Relaxed structures: Fm-3m Ag(100) on Pa-3 MgSe2(100)

5 cells of Ag(100) on 1 of MgSe2(100), with [031] along [010]; the film is strained by −0.2% and −0.2% in the plane and +0.2% along its normal. The learned potential PET-MAD placed the film on the substrate, for up to three pairs of terminations. DFT then relaxed up to 6 Å on each side of the interface, with the rest of the substrate held and the rest of the film rigid, and the same atoms of each slab alone.

The interface (Ag30Mg12Se24), relaxed in r2SCAN+rVV10:
66
Lattice="6.4411 0 0 0 6.4411 0 0 0 43.2" pbc="T T F"
Se 5.731 0.814 6.631
Se 3.928 4.031 6.626
Mg 3.337 0.027 7.557
Mg 6.322 3.251 7.557
Se 2.534 2.607 7.948
Se 0.686 5.831 7.951
Se 5.732 2.509 9.981
Se 3.929 5.727 9.983
Mg 3.185 3.2 10.574
Mg 0.034 6.424 10.577
Se 2.534 0.686 11.302
Se 0.686 3.907 11.302
Se 5.755 0.686 13.15
Se 3.907 3.907 13.15
Mg 3.22 0 13.836
Mg 0 3.22 13.836
Se 2.534 2.534 14.522
Se 0.686 5.755 14.522
Se 5.755 2.534 16.371
Se 3.907 5.755 16.371
Mg 0 0 17.057
Mg 3.22 3.22 17.057
Se 2.534 0.686 17.743
Se 0.686 3.907 17.743
Se 5.78 0.687 19.563
Se 3.905 3.953 19.56
Mg 3.269 0.05 20.275
Mg 6.375 3.208 20.322
Se 2.49 2.592 20.898
Se 0.726 5.761 20.931
Se 5.775 2.62 22.818
Se 4.001 5.875 22.897
Mg 3.345 3.361 23.249
Mg 0.093 0.222 23.318
Se 2.639 0.985 24.138
Se 1.041 4.3 24.674
Ag 4.149 1.211 26.404
Ag 0.218 2.427 26.373
Ag 5.413 5.085 26.382
Ag 1.548 6.365 26.438
Ag 2.92 3.796 26.469
Ag 6.067 0.575 28.413
Ag 4.784 3.141 28.437
Ag 2.188 1.85 28.453
Ag 0.923 4.435 28.48
Ag 3.522 5.72 28.455
Ag 4.145 1.21 30.507
Ag 0.269 2.504 30.5
Ag 2.858 3.782 30.505
Ag 5.433 5.084 30.501
Ag 1.567 6.371 30.492
Ag 6.076 0.57 32.545
Ag 2.211 1.858 32.545
Ag 4.788 3.147 32.545
Ag 0.923 4.435 32.545
Ag 3.499 5.723 32.545
Ag 4.141 1.213 34.598
Ag 0.276 2.501 34.598
Ag 2.853 3.789 34.598
Ag 5.429 5.078 34.598
Ag 1.564 6.366 34.598
Ag 6.072 0.57 36.612
Ag 2.207 1.858 36.612
Ag 4.784 3.146 36.612
Ag 0.919 4.435 36.612
Ag 3.495 5.723 36.612

The strained slab of Fm-3m Ag(100) alone (Ag30), relaxed in r2SCAN+rVV10:
30
Lattice="6.4411 0 0 0 6.4411 0 0 0 24" pbc="T T F"
Ag 4.147 1.223 6.913
Ag 0.282 2.511 6.913
Ag 2.859 3.799 6.913
Ag 5.435 5.088 6.913
Ag 1.571 6.376 6.913
Ag 6.081 0.578 8.928
Ag 2.216 1.866 8.928
Ag 4.793 3.155 8.928
Ag 0.928 4.443 8.928
Ag 3.504 5.731 8.928
Ag 4.15 1.222 10.979
Ag 0.285 2.51 10.979
Ag 2.862 3.798 10.979
Ag 5.438 5.087 10.979
Ag 1.574 6.375 10.979
Ag 6.084 0.578 13.021
Ag 2.219 1.866 13.021
Ag 4.795 3.154 13.021
Ag 0.931 4.442 13.021
Ag 3.507 5.731 13.021
Ag 4.149 1.22 15.073
Ag 0.284 2.509 15.073
Ag 2.86 3.797 15.073
Ag 5.437 5.085 15.073
Ag 1.572 6.373 15.073
Ag 6.08 0.578 17.087
Ag 2.215 1.866 17.087
Ag 4.791 3.154 17.087
Ag 0.927 4.442 17.087
Ag 3.503 5.73 17.087
